Relaxed structures from a DFT study of interstitial W inside the layer in free-standing monolayer 2H-WS2

They can include metastable forms and reference structures, such as a clean host or a free molecule. Learned potentials proposed many of the starting structures, and made any amorphous part.

A slab (S162W82, charge -1, net moment 1 μB), relaxed in r2SCAN+rVV10:
244
Lattice="28.5298 0 0 -14.2649 24.7075 0 0 0 19" pbc="T T F"
S 12.321 23.588 7.687
S 0.016 2.153 7.759
S -12.383 23.642 7.752
S 6.362 1.837 7.938
S 9.524 1.832 7.938
S 12.685 1.831 7.937
S 15.847 1.831 7.938
S 19.01 1.83 7.938
S 22.175 1.831 7.938
S -1.604 4.641 7.937
S 1.616 4.642 7.941
S 4.771 4.591 7.939
S 7.937 4.583 7.938
S 11.102 4.579 7.938
S 14.267 4.578 7.938
S 17.433 4.577 7.938
S 20.6 4.578 7.939
S 23.769 4.58 7.941
S -3.176 7.349 7.937
S 6.349 7.332 7.938
S 9.517 7.326 7.938
S 12.684 7.323 7.938
S 15.851 7.323 7.938
S 19.019 7.323 7.938
S 22.187 7.326 7.938
S 0.003 7.354 7.936
S 3.181 7.354 7.936
S -4.757 10.077 7.937
S -1.586 10.084 7.936
S 1.587 10.085 7.936
S 4.759 10.08 7.937
S 7.928 10.07 7.938
S 11.098 10.068 7.938
S 14.267 10.067 7.938
S 17.436 10.067 7.938
S 20.604 10.068 7.938
S -6.338 12.812 7.937
S -3.17 12.817 7.937
S -0.001 12.819 7.936
S 3.168 12.817 7.936
S 6.337 12.812 7.937
S 9.509 12.809 7.938
S 12.68 12.809 7.938
S 15.851 12.81 7.938
S 19.021 12.81 7.938
S -7.916 15.549 7.937
S 7.912 15.545 7.936
S 11.09 15.549 7.938
S -4.749 15.554 7.937
S -1.584 15.556 7.936
S 1.58 15.556 7.936
S 4.745 15.551 7.936
S 14.265 15.552 7.939
S 17.438 15.552 7.938
S -9.487 18.282 7.937
S -6.324 18.292 7.936
S -3.163 18.296 7.936
S -0.003 18.297 7.936
S 3.157 18.294 7.936
S 6.317 18.287 7.936
S 9.479 18.274 7.936
S 12.673 18.29 7.938
S 15.851 18.296 7.941
S -11.046 20.998 7.937
S -7.893 21.032 7.936
S -4.737 21.039 7.936
S -1.581 21.042 7.936
S 1.576 21.041 7.936
S 4.73 21.035 7.936
S 7.883 21.023 7.934
S 11.035 20.981 7.943
S -9.434 23.786 7.941
S -6.304 23.785 7.936
S -3.155 23.789 7.936
S -0.001 23.79 7.937
S 3.153 23.787 7.936
S 6.3 23.78 7.936
S 9.422 23.775 7.944
S 3.193 1.843 7.959
S 25.357 1.825 7.964
S 14.259 21.051 7.964
W 14.207 24.667 8.35
W 9.533 -0.001 9.501
W 12.687 0 9.501
W 15.842 -0.001 9.501
W 11.105 2.748 9.501
W 14.267 2.747 9.501
W 17.429 2.747 9.501
W 20.594 2.747 9.501
W 23.764 2.743 9.501
W -1.586 2.828 9.501
W 1.613 2.821 9.5
W 4.778 2.758 9.501
W 7.943 2.752 9.501
W -3.18 5.527 9.501
W 0.003 5.535 9.501
W 3.191 5.534 9.501
W 6.354 5.502 9.501
W 9.52 5.496 9.501
W 12.685 5.494 9.501
W 15.85 5.493 9.501
W 19.016 5.493 9.501
W 22.185 5.496 9.501
W 7.932 8.243 9.501
W 11.1 8.239 9.501
W 14.267 8.238 9.501
W 17.435 8.238 9.501
W 20.603 8.239 9.501
W -4.761 8.252 9.501
W -1.586 8.261 9.501
W 1.591 8.263 9.501
W 4.765 8.255 9.501
W -6.341 10.986 9.501
W -3.171 10.992 9.501
W 0 10.995 9.501
W 3.172 10.993 9.501
W 6.343 10.987 9.501
W 9.512 10.982 9.501
W 12.682 10.981 9.501
W 15.851 10.981 9.501
W 19.02 10.982 9.501
W -7.921 13.723 9.501
W -4.753 13.727 9.501
W -1.585 13.731 9.501
W 1.583 13.73 9.501
W 4.751 13.726 9.501
W 7.92 13.721 9.501
W 11.093 13.721 9.501
W 14.265 13.723 9.501
W 17.437 13.724 9.501
W -9.499 16.459 9.501
W -6.331 16.465 9.501
W -3.166 16.469 9.501
W -0.002 16.47 9.501
W 3.162 16.467 9.501
W 6.326 16.46 9.501
W 9.494 16.453 9.501
W 12.676 16.463 9.501
W 15.852 16.466 9.501
W -11.068 19.19 9.5
W -7.902 19.203 9.501
W -4.742 19.209 9.501
W -1.582 19.213 9.501
W 1.577 19.212 9.501
W 4.736 19.206 9.501
W 7.894 19.196 9.501
W 11.061 19.175 9.501
W 14.259 19.211 9.5
W -12.605 21.923 9.5
W -9.468 21.941 9.5
W 6.306 21.947 9.501
W 9.453 21.93 9.501
W 12.599 21.93 9.5
W -6.312 21.953 9.501
W -3.158 21.958 9.501
W -0.002 21.959 9.501
W 3.153 21.956 9.501
W -11.015 24.692 9.5
W -7.874 24.704 9.501
W 4.73 24.704 9.501
W 7.87 24.7 9.501
W 11.026 24.656 9.5
W 14.207 24.666 10.648
S 3.193 1.842 11.042
S 25.357 1.825 11.037
S 14.26 21.051 11.036
S 6.362 1.836 11.063
S 9.524 1.832 11.063
S 12.685 1.831 11.064
S 15.847 1.831 11.064
S 19.01 1.83 11.063
S 22.175 1.831 11.063
S -1.604 4.64 11.064
S 1.616 4.642 11.06
S 4.771 4.591 11.063
S 7.937 4.583 11.063
S 11.102 4.579 11.064
S 14.267 4.578 11.064
S 17.433 4.577 11.063
S 20.6 4.578 11.062
S 23.769 4.579 11.06
S -3.176 7.349 11.065
S 6.349 7.332 11.063
S 9.517 7.326 11.064
S 12.684 7.323 11.064
S 15.851 7.323 11.063
S 19.019 7.323 11.063
S 22.187 7.326 11.063
S 0.003 7.354 11.066
S 3.181 7.354 11.066
S -4.757 10.077 11.064
S -1.586 10.084 11.065
S 1.587 10.085 11.065
S 4.759 10.08 11.065
S 7.928 10.07 11.064
S 11.098 10.068 11.064
S 14.267 10.067 11.063
S 17.436 10.067 11.063
S 20.604 10.068 11.064
S -6.338 12.812 11.064
S -3.17 12.817 11.065
S -0.001 12.819 11.065
S 3.168 12.817 11.065
S 6.337 12.812 11.065
S 9.509 12.809 11.064
S 12.68 12.809 11.063
S 15.851 12.81 11.063
S 19.021 12.81 11.063
S -7.916 15.549 11.064
S 7.912 15.545 11.065
S 11.09 15.549 11.063
S -4.749 15.554 11.065
S -1.584 15.556 11.065
S 1.58 15.556 11.065
S 4.745 15.551 11.065
S 14.265 15.552 11.062
S 17.438 15.552 11.063
S -9.488 18.282 11.064
S -6.324 18.292 11.065
S -3.163 18.296 11.065
S -0.003 18.297 11.065
S 3.157 18.294 11.065
S 6.317 18.287 11.066
S 9.479 18.274 11.065
S 12.674 18.291 11.063
S 15.851 18.296 11.06
S -11.046 20.998 11.064
S -7.893 21.032 11.066
S -4.737 21.039 11.065
S -1.581 21.042 11.065
S 1.576 21.041 11.065
S 4.73 21.035 11.066
S 7.883 21.023 11.068
S 11.035 20.981 11.058
S -9.434 23.786 11.059
S -6.304 23.785 11.066
S -3.155 23.789 11.065
S -0.001 23.79 11.065
S 3.153 23.787 11.065
S 6.3 23.78 11.066
S 9.422 23.775 11.057
S 0.016 2.152 11.241
S -12.384 23.642 11.248
S 12.321 23.588 11.313

A slab (S72W37, charge -2), relaxed in r2SCAN+rVV10:
109
Lattice="19.0199 0 0 -9.5099 16.4717 0 0 0 19" pbc="T T F"
S 0 2.153 7.737
S -7.55 15.371 7.671
S 7.549 15.371 7.671
S 3.188 1.839 7.972
S 6.36 1.837 7.975
S 9.51 1.837 7.986
S 12.661 1.837 7.975
S 15.833 1.839 7.972
S -1.611 4.627 7.981
S 1.612 4.627 7.981
S 4.765 4.593 7.992
S 7.929 4.592 7.994
S 11.091 4.592 7.994
S 14.255 4.593 7.992
S -3.17 7.335 8.003
S 0 7.326 8.004
S 3.17 7.335 8.002
S 6.345 7.335 8.011
S 9.51 7.336 8.014
S 12.675 7.335 8.011
S -4.738 10.052 8.009
S -1.579 10.056 8.003
S 1.579 10.056 8.003
S 4.739 10.052 8.009
S 7.927 10.08 8.022
S 11.094 10.08 8.022
S -6.304 12.759 8.021
S -3.143 12.785 7.991
S 0 12.789 7.993
S 3.144 12.786 7.991
S 6.305 12.759 8.02
S -4.662 15.535 7.977
S -1.561 15.542 7.979
S 1.562 15.542 7.979
S 4.662 15.535 7.977
S 9.51 12.852 8.054
W 9.51 16.42 8.117
W 4.769 2.746 9.532
W 14.252 2.746 9.532
W -1.603 2.791 9.52
W 1.604 2.791 9.52
W 7.931 2.756 9.547
W 11.089 2.756 9.547
W -6.278 16.445 9.505
W 6.278 16.444 9.505
W -3.126 16.47 9.538
W 0 16.47 9.546
W 3.127 16.47 9.538
W -3.172 5.507 9.558
W 0 5.492 9.553
W 3.173 5.507 9.558
W 6.347 5.498 9.562
W 9.51 5.496 9.563
W 12.674 5.498 9.562
W -4.749 8.234 9.575
W -1.583 8.238 9.572
W 1.583 8.239 9.572
W 4.749 8.234 9.574
W 7.924 8.25 9.579
W 11.096 8.25 9.579
W -6.313 10.949 9.582
W 6.313 10.949 9.582
W -3.152 10.968 9.571
W 0 10.969 9.568
W 3.152 10.969 9.571
W 9.51 10.988 9.589
W -4.71 13.702 9.556
W -1.57 13.718 9.554
W 1.571 13.718 9.554
W 4.71 13.702 9.556
W -7.828 13.767 9.593
W 7.828 13.767 9.593
W 9.51 16.214 10.406
S 3.177 1.822 11.061
S 6.348 1.834 11.104
S 9.51 1.834 11.108
S 12.672 1.834 11.104
S 15.844 1.822 11.061
S -1.598 4.578 11.108
S 1.599 4.578 11.108
S 4.76 4.566 11.111
S 7.927 4.576 11.12
S 11.093 4.576 11.121
S 14.26 4.566 11.112
S -3.167 7.316 11.134
S 0 7.309 11.127
S 3.167 7.316 11.134
S 6.341 7.319 11.134
S 9.51 7.322 11.133
S 12.68 7.319 11.135
S -4.73 10.051 11.145
S -1.576 10.058 11.138
S 1.577 10.058 11.138
S 4.73 10.051 11.145
S 7.922 10.073 11.147
S 11.098 10.073 11.147
S -6.288 12.774 11.13
S -3.142 12.804 11.129
S 0 12.805 11.125
S 3.143 12.804 11.129
S 6.288 12.774 11.13
S 9.51 12.862 11.114
S -4.691 15.559 11.09
S -1.568 15.554 11.113
S 1.568 15.554 11.114
S 4.692 15.559 11.09
S 0 1.961 11.172
S -7.566 15.436 11.329
S 7.566 15.436 11.329

A slab (S72W37, charge -2), relaxed in rev-vdW-DF2:
109
Lattice="19.0394 0 0 -9.5197 16.4886 0 0 0 19" pbc="T T F"
S 7.622 15.393 7.496
S -0.017 2.249 7.645
S -7.581 15.349 7.646
S 3.18 1.836 7.94
W 0.004 0.002 8.034
S 6.36 1.831 7.964
S 9.523 1.832 7.988
S 12.681 1.842 7.992
S 15.854 1.777 8.029
S -1.628 4.634 7.983
S 4.766 4.592 7.964
S 7.939 4.584 7.984
S 11.108 4.587 7.995
S 14.276 4.585 7.99
S 1.607 4.655 7.959
S -3.18 7.343 8
S 6.348 7.331 7.988
S 9.526 7.326 7.995
S 12.694 7.329 8.001
S -0.007 7.355 7.983
S 3.174 7.356 7.98
S -4.75 10.063 8
S -1.584 10.078 7.996
S 1.583 10.085 7.994
S 4.747 10.077 7.983
S 7.936 10.061 7.992
S 11.109 10.071 7.991
S -6.321 12.762 7.984
S -3.154 12.805 7.983
S 0.006 12.817 7.994
S 3.17 12.823 7.989
S 6.335 12.791 8.015
S 9.466 12.841 8.029
S -4.685 15.553 7.959
S -1.562 15.56 7.981
S 1.58 15.561 7.983
S 4.725 15.58 8.015
W 4.757 2.747 9.521
W -1.567 2.781 9.532
W 1.571 2.786 9.485
W -0.008 5.521 9.546
W 3.183 5.52 9.543
W -7.894 13.741 9.532
W -4.742 13.721 9.546
W -6.322 16.456 9.485
W -3.148 16.485 9.543
W 12.644 0.021 9.567
W 7.929 2.749 9.554
W 11.101 2.753 9.568
W 14.25 2.761 9.571
W 6.345 5.492 9.554
W 9.519 5.496 9.567
W 12.698 5.5 9.575
W 15.853 5.515 9.573
W -4.761 8.244 9.581
W 7.935 8.237 9.568
W 11.112 8.246 9.575
W -1.587 8.255 9.574
W 1.584 8.253 9.564
W 4.757 8.252 9.564
W 6.34 10.939 9.568
W -3.164 10.987 9.574
W -0.001 10.992 9.574
W 3.168 10.995 9.572
W 9.516 10.96 9.572
W 12.703 10.971 9.573
W -1.581 13.734 9.565
W 1.586 13.735 9.572
W 4.739 13.728 9.574
W 7.862 13.904 9.567
W 6.453 16.345 9.567
W 0.005 16.482 9.564
W 9.404 16.423 10.345
S 3.15 1.819 11.049
S 6.329 1.833 11.115
S 9.509 1.834 11.137
S 12.678 1.842 11.146
S 15.874 1.789 11.088
S -1.599 4.594 11.121
S 1.6 4.59 11.093
S 4.752 4.565 11.115
S 7.926 4.576 11.133
S 11.101 4.583 11.145
S 0.002 7.33 11.141
S 3.173 7.331 11.135
S 6.343 7.318 11.137
S 9.519 7.322 11.145
S 1.585 10.076 11.147
S 7.934 10.059 11.146
S -6.341 12.807 11.121
S -3.171 12.825 11.141
S -0.001 12.823 11.147
S 6.352 12.791 11.117
S 9.487 12.852 11.088
S -4.744 15.579 11.093
S -1.584 15.571 11.135
S 4.734 15.594 11.117
S 14.28 4.581 11.156
S -3.172 7.336 11.154
S 12.691 7.327 11.156
S -4.752 10.074 11.154
S -1.583 10.079 11.154
S 4.748 10.07 11.154
S 11.107 10.076 11.156
S 3.17 12.822 11.155
S 1.575 15.566 11.154
S 0.015 2.072 11.252
S -7.719 15.466 11.252
S 7.654 15.411 11.504

A slab (S162W82, charge -2), relaxed in r2SCAN+rVV10:
244
Lattice="28.5298 0 0 -14.2649 24.7075 0 0 0 19" pbc="T T F"
S 12.384 23.621 7.517
S -0.014 2.224 7.677
S -12.346 23.584 7.677
S 3.178 1.835 7.951
S 6.357 1.83 7.962
S 9.521 1.827 7.982
S 12.685 1.827 7.994
S 15.848 1.828 8
S 19.01 1.831 8.002
S 22.168 1.843 7.995
S 25.338 1.776 8.034
S -1.626 4.633 7.982
S 4.763 4.591 7.962
S 7.933 4.58 7.977
S 11.101 4.576 7.989
S 14.267 4.576 7.998
S 17.433 4.577 8.002
S 20.598 4.588 8.002
S 23.766 4.589 7.986
S 1.604 4.652 7.96
S 6.343 7.332 7.982
S 9.513 7.325 7.99
S 12.683 7.322 7.997
S 15.851 7.322 8.003
S 19.019 7.327 8.005
S 22.186 7.33 8.004
S -3.182 7.35 7.998
S -0.009 7.357 7.98
S 3.173 7.356 7.977
S -4.759 10.08 8.005
S -1.59 10.086 7.999
S 1.582 10.087 7.993
S 4.755 10.082 7.991
S 7.925 10.072 7.994
S 11.096 10.068 7.998
S 14.267 10.066 8.003
S 17.437 10.067 8.006
S 20.605 10.071 8.007
S -6.337 12.813 8.008
S -3.17 12.818 8.006
S -0.002 12.822 8.002
S 3.167 12.82 8
S 6.336 12.816 7.999
S 9.507 12.811 8
S 12.68 12.809 8.002
S 15.855 12.808 8.005
S 19.024 12.809 8.007
S -7.915 15.546 8.005
S 11.09 15.548 8.002
S 14.272 15.545 8.002
S 17.441 15.548 8.004
S -4.749 15.553 8.006
S -1.584 15.557 8.006
S 1.582 15.559 8.004
S 4.749 15.557 8.002
S 7.917 15.553 8.002
S -9.491 18.277 7.998
S -6.325 18.288 7.999
S -3.162 18.295 8.002
S 0 18.298 8.004
S 3.163 18.298 8.004
S 6.328 18.297 8.004
S 9.487 18.287 7.99
S 12.68 18.276 7.995
S 15.858 18.287 7.986
S -11.066 20.983 7.983
S -7.898 21.022 7.98
S -4.738 21.034 7.993
S -1.579 21.04 8
S 1.582 21.042 8.002
S 4.745 21.04 8.004
S 7.913 21.04 7.996
S 11.077 21.003 8.014
S 14.207 21.055 8.034
S -9.434 23.771 7.96
S -6.308 23.778 7.977
S -3.156 23.785 7.991
S 0.002 23.787 7.999
S 3.163 23.788 8.002
S 6.316 23.78 7.99
S 9.462 23.799 8.014
W 14.259 24.704 8.134
W 4.759 2.748 9.51
W 7.929 2.746 9.535
W -1.573 2.786 9.523
W 1.575 2.795 9.484
W -0.007 5.526 9.532
W 3.182 5.522 9.527
W 6.343 5.494 9.535
W 9.511 5.491 9.547
W 4.758 8.249 9.547
W 1.583 8.255 9.548
W -9.483 21.939 9.532
W -12.638 21.952 9.523
W -6.324 21.951 9.548
W -11.057 24.674 9.484
W -7.892 24.702 9.527
W -4.742 24.703 9.547
W 15.844 -0.002 9.563
W 22.128 0.023 9.557
W 11.097 2.745 9.551
W 14.263 2.744 9.559
W 17.427 2.746 9.563
W 20.594 2.755 9.562
W 23.734 2.771 9.557
W -3.187 5.519 9.555
W 12.68 5.491 9.557
W 15.848 5.491 9.563
W 19.015 5.496 9.565
W 22.193 5.499 9.563
W 7.925 8.238 9.551
W 11.095 8.236 9.557
W 14.264 8.236 9.563
W 17.434 8.238 9.567
W 20.604 8.242 9.568
W -4.762 8.252 9.566
W -1.588 8.259 9.557
W -6.341 10.987 9.571
W -3.171 10.991 9.568
W -0.002 10.993 9.562
W 3.17 10.99 9.558
W 6.339 10.985 9.558
W 9.508 10.98 9.56
W 12.679 10.979 9.563
W 15.851 10.979 9.567
W 19.021 10.982 9.57
W -7.92 13.723 9.571
W -4.753 13.728 9.571
W -1.585 13.731 9.569
W 1.583 13.731 9.566
W 4.751 13.728 9.564
W 7.921 13.723 9.563
W 11.092 13.719 9.563
W 14.267 13.719 9.565
W 17.44 13.722 9.569
W -9.499 16.458 9.566
W -6.332 16.466 9.568
W -3.166 16.47 9.569
W -0.001 16.471 9.569
W 3.165 16.47 9.567
W 6.332 16.467 9.566
W 9.499 16.469 9.563
W 12.683 16.458 9.562
W 15.859 16.47 9.563
W -11.079 19.188 9.555
W -7.907 19.203 9.557
W -4.745 19.209 9.562
W -1.582 19.213 9.566
W 1.581 19.213 9.567
W 4.745 19.211 9.567
W 7.913 19.21 9.564
W 11.084 19.152 9.557
W 14.266 19.169 9.557
W 9.485 21.948 9.561
W -3.162 21.958 9.558
W 0 21.958 9.564
W 3.162 21.958 9.566
W 6.328 21.955 9.564
W 12.596 22.127 9.551
W 11.195 24.553 9.551
W -1.582 24.704 9.558
W 4.747 24.7 9.563
W 14.175 24.655 10.425
S 3.158 1.823 11.031
S 6.334 1.832 11.085
S 9.507 1.83 11.106
S 12.676 1.83 11.118
S 15.844 1.829 11.124
S 19.011 1.831 11.124
S 22.173 1.843 11.121
S 25.357 1.786 11.054
S -1.601 4.603 11.093
S 1.601 4.604 11.071
S 4.753 4.569 11.085
S 7.921 4.573 11.101
S 11.091 4.574 11.113
S 14.261 4.575 11.122
S 17.431 4.576 11.126
S 20.601 4.585 11.124
S 23.775 4.586 11.13
S -3.172 7.34 11.122
S 0.001 7.334 11.111
S 3.173 7.333 11.104
S 6.338 7.318 11.106
S 9.507 7.318 11.113
S 12.677 7.319 11.121
S 15.847 7.32 11.126
S 19.018 7.324 11.129
S 22.189 7.326 11.129
S -4.756 10.075 11.132
S -1.584 10.077 11.127
S 1.586 10.073 11.119
S 4.755 10.069 11.118
S 7.923 10.063 11.118
S 11.092 10.063 11.122
S 14.263 10.064 11.126
S 17.434 10.065 11.131
S 20.605 10.069 11.133
S -6.337 12.813 11.135
S -3.168 12.816 11.133
S 0.001 12.816 11.13
S 3.169 12.813 11.126
S 6.337 12.81 11.125
S 9.507 12.807 11.124
S 12.678 12.808 11.126
S 15.851 12.808 11.129
S 19.022 12.81 11.133
S 11.092 15.549 11.124
S 14.271 15.549 11.124
S -7.917 15.551 11.133
S -4.75 15.556 11.133
S -1.583 15.558 11.133
S 1.583 15.556 11.131
S 4.75 15.554 11.129
S 7.919 15.551 11.126
S 17.439 15.553 11.129
S -9.494 18.291 11.123
S -6.33 18.297 11.127
S -3.166 18.3 11.13
S -0.001 18.301 11.131
S 3.164 18.298 11.131
S 6.331 18.297 11.128
S 9.493 18.29 11.133
S 12.682 18.281 11.121
S 15.859 18.297 11.13
S -11.079 21.02 11.093
S -7.913 21.041 11.111
S -4.748 21.044 11.119
S -1.584 21.045 11.126
S 1.581 21.044 11.129
S 4.746 21.042 11.128
S 7.917 21.042 11.129
S 11.094 21.005 11.092
S 14.225 21.067 11.054
S -9.477 23.792 11.071
S -6.327 23.789 11.104
S -3.167 23.791 11.118
S -0.003 23.791 11.125
S 3.163 23.79 11.126
S 6.321 23.783 11.133
S 9.473 23.813 11.092
S 0.014 2.098 11.246
S -12.441 23.671 11.246
S 12.401 23.631 11.483
